Relaxed surfaces of GeMgSc8K10S20 (P2/m)

Miller indices refer to the conventional cell with roughly a = 6.6 Å, b = 19.1 Å, c = 7.6 Å, beta = 106.9°. A slab's termination, or an adsorbate's site, needn't be the most stable one. Unless it was free, the lattice is the bulk crystal's, which may come from another functional.

A (151) slab (4 Ge, 40 K, 4 Mg, 80 S and 32 Sc atoms), relaxed in r2SCAN:
160
Lattice="11.4063 0 0 2.6309 28.3971 0 0 0 24.7654" pbc="T T F"
K 8.393 12.961 7.718
S 6.436 1.802 7.832
K 0.813 4.278 7.839
K 3.376 7.141 7.781
S 11.541 7.664 7.8
K 5.879 10.075 7.805
S 5.199 13.454 7.832
K 2.036 18.636 7.79
K 7.134 24.329 7.84
K 9.638 1.523 7.855
S 9.067 4.767 7.89
S 2.705 10.516 7.891
K 10.942 15.764 7.868
S 7.698 16.538 7.878
K 4.619 21.437 7.877
S 12.849 21.656 7.927
S 3.976 24.502 7.897
K 9.725 27.124 7.863
S 6.549 27.345 7.933
S 10.401 18.816 8.068
S 1.377 1.251 8.219
S 3.889 4.145 8.333
S 6.473 7.093 8.306
Sc 9.035 7.148 8.324
S 8.992 9.979 8.3
Sc 11.586 10.068 8.322
S 11.522 12.763 8.33
S 7.786 20.825 8.288
S 10.269 23.964 8.326
S 12.849 26.814 8.336
Sc 3.985 1.48 8.365
Mg 6.533 4.255 8.375
Sc 2.743 12.936 8.4
Sc 12.946 24.291 8.419
Sc 4.068 27.108 8.421
Sc 5.134 15.931 8.5
S 4.922 18.372 8.508
Sc 10.464 21.515 8.478
S 2.551 15.585 8.61
Ge 8.249 18.627 8.621
S 3.957 1.582 10.846
K 0.741 6.915 10.786
Sc 6.388 6.962 10.847
S 9.035 7.314 10.839
K 3.293 9.819 10.849
Sc 8.894 9.849 10.838
S 11.575 10.133 10.794
K 5.832 12.668 10.821
Mg 1.316 1.323 10.918
K 7.066 1.304 10.861
Sc 3.865 4.121 10.853
K 9.602 4.087 10.862
S 6.476 4.46 10.883
Sc 11.482 12.694 10.909
S 2.69 13.055 10.91
K 8.355 15.53 10.863
S 7.829 18.548 10.855
K 2.077 21.215 10.938
S 10.327 21.41 10.924
K 4.599 24.065 10.928
S 12.869 24.243 10.881
K 7.15 26.887 10.94
S 4.011 27.088 10.872
Ge 2.56 15.601 11.038
S 5.128 15.741 10.955
Sc 5.122 18.448 11.015
Sc 12.805 26.945 11.02
S 10.142 1.079 11.142
S 1.312 3.954 11.142
S 3.825 6.826 11.108
S 6.369 9.663 11.12
K 10.96 18.413 11.057
Sc 7.729 21.296 11.128
S 7.679 23.753 11.091
Sc 10.265 24.15 11.071
S 10.237 26.625 11.08
S 8.933 12.522 11.248
S 11.566 15.321 11.174
S 5.159 20.935 11.179
S 2.555 17.962 11.261
S 9.024 10.007 13.505
S 2.646 15.448 13.518
Sc 3.851 6.674 13.638
S 6.42 7.034 13.586
S 11.42 12.648 13.591
S 5.21 18.306 13.646
S 10.267 24.015 13.623
S 12.844 26.891 13.623
Sc 10.181 1.024 13.746
S 1.343 1.344 13.686
Sc 1.314 3.819 13.694
S 3.9 4.216 13.675
K 12.026 9.557 13.708
Ge 9.02 12.368 13.727
S 7.755 21.143 13.657
K 4.43 1.082 13.825
K 6.981 3.904 13.838
S 1.253 6.559 13.841
K 9.503 6.754 13.828
Sc 6.458 9.521 13.75
S 6.452 12.228 13.81
Mg 10.263 26.646 13.847
S 7.569 0.882 13.893
S 10.117 3.726 13.885
S 3.75 9.421 13.91
K 3.224 12.44 13.902
S 8.889 14.914 13.855
K 5.748 15.301 13.944
Sc 11.504 15.275 13.856
Sc 2.685 18.12 13.928
K 8.286 18.151 13.916
S 2.544 20.655 13.926
Sc 5.192 21.007 13.918
S 5.104 23.509 13.882
Sc 7.714 23.849 13.913
K 13.384 23.883 13.903
S 7.623 26.388 13.92
K 4.514 26.666 13.905
S 11.411 17.836 13.972
K 10.838 21.054 13.98
Ge 3.331 9.343 16.144
S 9.028 12.384 16.155
Sc 7.512 0.862 16.344
Sc 10.04 3.679 16.346
Sc 1.116 6.454 16.288
S 6.657 9.597 16.258
Sc 6.446 12.039 16.266
S 10.137 1.155 16.43
S 1.311 4.005 16.439
Sc 8.837 15.033 16.365
S 11.464 15.206 16.435
Sc 11.4 17.901 16.443
Sc 2.544 20.822 16.442
Mg 5.046 23.715 16.391
S 7.69 23.824 16.432
Sc 7.594 26.49 16.4
S 3.794 7.144 16.477
S 2.588 17.99 16.466
S 5.107 20.876 16.459
S 10.203 26.718 16.546
S 1.178 9.154 16.698
S 5.03 0.624 16.833
S 10.136 6.313 16.839
K 1.854 0.845 16.902
S 7.604 3.468 16.868
K 4.445 3.641 16.925
K 6.961 6.532 16.888
S 3.882 11.431 16.887
K 12.044 12.205 16.897
S 6.38 14.515 16.934
S 8.875 17.453 16.874
S 2.512 23.202 16.876
K 10.767 23.691 16.926
S 5.144 26.167 16.933
K 13.348 26.446 16.91
K 9.544 9.333 16.976
K 3.187 15.008 17.048
K 5.701 17.894 16.96
S 11.445 20.305 16.965
K 8.204 20.828 16.985

A (10-1) slab (2 Ge, 20 K, 2 Mg, 40 S and 16 Sc atoms), relaxed in r2SCAN with the first 40 atoms held:
80
Lattice="8.4918 0 0 0 19.1089 0 0 0 24.5854" pbc="T T F"
S 6.707 5.673 10.745
S 6.707 13.436 10.745
S 6.798 1.781 10.751
S 6.73 9.554 10.77
S 6.798 17.328 10.751
Ge 0 0 10.954
K 4.246 0 10.954
K 4.246 3.8 10.954
Sc 0 3.891 10.954
Sc 0 7.703 10.954
K 4.246 7.668 10.954
Sc 0 11.406 10.954
K 4.246 11.441 10.954
Sc 0 15.218 10.954
K 4.246 15.309 10.954
S 1.762 9.554 11.138
S 1.694 1.781 11.156
S 1.784 5.673 11.162
S 1.784 13.436 11.162
S 1.694 17.328 11.156
S 8.422 0 13.423
S 8.432 3.779 13.573
S 8.419 7.593 13.551
S 8.419 11.516 13.551
S 8.432 15.33 13.573
K 5.956 1.927 13.775
Sc 1.71 1.961 13.775
Sc 1.71 5.81 13.775
K 5.956 5.75 13.775
Mg 1.71 9.554 13.775
K 5.956 9.554 13.775
Sc 1.71 13.298 13.775
K 5.956 13.358 13.775
Sc 1.71 17.148 13.775
K 5.956 17.182 13.775
S 3.48 3.779 13.978
S 3.493 7.593 14
S 3.493 11.516 14
S 3.48 15.33 13.978
S 3.49 0 14.128
S 5.159 0 7.764
K 2.534 1.92 7.781
K 2.482 5.75 7.824
K 2.463 9.554 7.849
K 2.482 13.359 7.824
K 2.534 17.189 7.781
S 5.061 3.765 7.923
S 5.015 7.58 7.868
S 5.015 11.529 7.868
S 5.061 15.344 7.923
Sc 6.713 1.947 8.279
S 0.021 3.789 8.324
Sc 6.677 5.806 8.285
S 0.005 7.593 8.345
Mg 6.631 9.554 8.3
S 0.005 11.516 8.345
Sc 6.677 13.303 8.285
S 0.021 15.319 8.324
Sc 6.713 17.162 8.279
S 0.101 0 8.524
Ge 3.522 0 16.374
S 1.751 1.78 16.441
Sc 3.486 3.886 16.429
Sc 3.526 7.68 16.433
Sc 3.526 11.429 16.433
Sc 3.486 15.223 16.429
S 1.751 17.329 16.441
S 1.715 5.694 16.463
S 1.715 13.415 16.463
S 1.777 9.554 16.565
K 7.746 3.801 16.835
K 7.763 7.659 16.812
S 5.195 9.554 16.849
K 7.763 11.45 16.812
K 7.746 15.308 16.835
S 4.982 1.751 16.935
S 5.172 5.646 16.889
S 5.172 13.463 16.889
S 4.982 17.358 16.935
K 7.687 0 17.02

A (130) slab (3 Ge, 30 K, 3 Mg, 60 S and 24 Sc atoms), relaxed in r2SCAN with the first 46 atoms held:
120
Lattice="7.587 0 0 -1.854 26.9107 0 0 0 29.018" pbc="T T F"
S 2.841 11.142 12.095
S 5.663 24.782 12.165
K 5.704 0.364 12.268
K 0.984 13.816 12.265
S 3.899 2.965 12.445
S -0.816 16.338 12.383
Sc 2.866 5.279 12.694
Sc 5.733 18.811 12.771
S 1.939 7.769 12.968
S 4.692 21.136 13.057
K 0.028 10.263 13.189
K 2.895 23.689 13.16
S 5.81 12.779 13.281
S 1.095 26.297 13.364
Sc 1.911 1.684 13.577
Sc 4.777 15.244 13.681
S 3.752 17.549 13.887
S 0.93 4.165 14.072
K 6.66 6.671 14.075
S 4.803 9.177 14.077
K 1.939 20.126 14.075
S 0.126 22.704 14.262
Sc -0.899 25.008 14.468
Sc 3.822 11.658 14.572
S 2.784 13.956 14.785
S 7.51 0.563 14.868
K 5.704 3.079 14.96
K 0.984 16.563 14.989
S -0.813 19.117 15.093
S 3.794 5.573 15.182
Sc 5.733 21.441 15.378
Sc 2.866 8.063 15.455
S 1.834 10.377 15.704
S 4.695 23.915 15.766
K 0.028 12.978 15.881
K 2.895 26.436 15.884
S 5.802 15.47 15.984
S 2.892 2.2 16.054
Ge 1.911 4.447 16.317
Mg 4.777 17.903 16.317
S 0.93 6.694 16.58
K 6.66 9.369 16.75
S 3.752 20.335 16.65
K 1.939 22.827 16.753
S 4.86 11.89 16.868
S 0.134 25.429 16.93
K 2.7 18.707 7.475
S 5.143 7.557 7.684
S 0.833 21.012 7.852
K 6.641 1.266 8.329
K 1.929 14.589 8.4
S 3.737 11.947 8.466
S -0.952 25.446 8.485
Sc 4.409 9.632 8.703
S 0.14 17.293 8.705
Sc -0.195 23.101 8.689
S 4.79 3.885 8.833
Sc 3.883 6.131 9.304
K 0.866 11.079 9.343
Sc -0.749 19.635 9.334
K 3.811 24.548 9.362
S 5.509 21.881 9.518
S 3.93 0.325 9.728
S -0.765 13.71 9.68
K -0.173 7.249 9.782
S 2.592 8.485 9.829
Sc 5.959 16.063 10.122
S 4.727 18.369 10.117
Sc 3.081 2.6 10.157
S 1.852 4.944 10.346
K 2.828 20.963 10.43
S 5.741 9.958 10.741
S 1.111 23.586 10.685
Sc 4.849 12.577 10.774
Sc 0.051 25.96 10.771
S 3.787 14.851 11.043
S 0.912 1.475 11.175
K 6.689 3.962 11.279
K 2 17.368 11.294
S 4.836 6.601 11.602
S 0.156 19.915 11.586
Ge 3.701 8.973 11.94
Mg -0.953 22.376 11.93
Sc 1.027 0.795 17.059
Sc 3.875 14.322 17.198
S -0.037 3.318 17.406
S 2.801 16.712 17.462
K 0.907 19.258 17.746
K 5.693 5.86 17.856
S 3.861 8.297 17.901
S -0.858 21.855 18.008
Sc 5.637 24.097 18.172
Sc 2.872 10.772 18.329
S 1.82 13.102 18.323
S 4.723 26.746 18.409
S 2.896 4.743 18.536
K 0.138 15.738 18.706
Sc 1.73 7.181 18.89
Sc 4.545 20.567 18.936
K 4.926 2.448 19.071
S 5.853 18.375 19.163
S 0.792 9.384 19.275
S 2.183 1.272 19.385
S 5.022 14.765 19.421
S 3.72 22.991 19.366
Sc 0.916 3.615 19.683
Sc 3.71 17 19.746
K 6.714 12.18 19.763
K 2.027 25.579 19.847
Ge 0.363 0.218 20.196
S 0.112 5.826 20.323
S 2.74 19.385 20.288
Mg 3.136 13.565 20.376
S 3.873 11.195 20.55
K 1.058 21.968 20.586
S -1.031 25.071 20.735
K 5.694 8.594 20.765
S 2.204 15.672 21.241
S 7.13 1.965 21.266
K 0.307 17.908 21.692
